Relaxed structures: Co2Al9 with Fe on 1 of 4 Co sites and Pb on 1 of 18 Al sites

The cell and atoms relaxed within their starting symmetry. The learned potential PET-MAD chose the sites of any additives.

The crystal (Al17Co3FePb), relaxed in r2SCAN:
22
Lattice="6.2204 0.0118 0.0281 0.0119 6.2753 0.0152 -0.7621 0.019 8.5698" pbc="T T T"
Al 3.161 3.241 0.092
Al 4.557 5.566 0.446
Co 1.373 2.474 1.507
Al 0.363 0.343 2.121
Al 3.557 1.434 2.092
Al 5.496 3.432 2.331
Al 2.362 4.508 2.372
Co 4.509 5.581 2.904
Al 1.416 2.46 3.947
Al 2.717 0.038 4.289
Al 5.141 1.221 4.325
Al 0.29 5.099 4.315
Al 4.058 3.888 4.661
Co 0.936 0.736 5.648
Al 3.082 1.895 6.222
Al -0.078 2.891 6.216
Al 1.985 4.75 6.43
Al 4.974 6.035 6.556
Fe 4.108 3.883 7.173
Pb 1.154 0.585 8.255
Al -0.104 4.216 8.527
Al 4.73 1.961 8.591
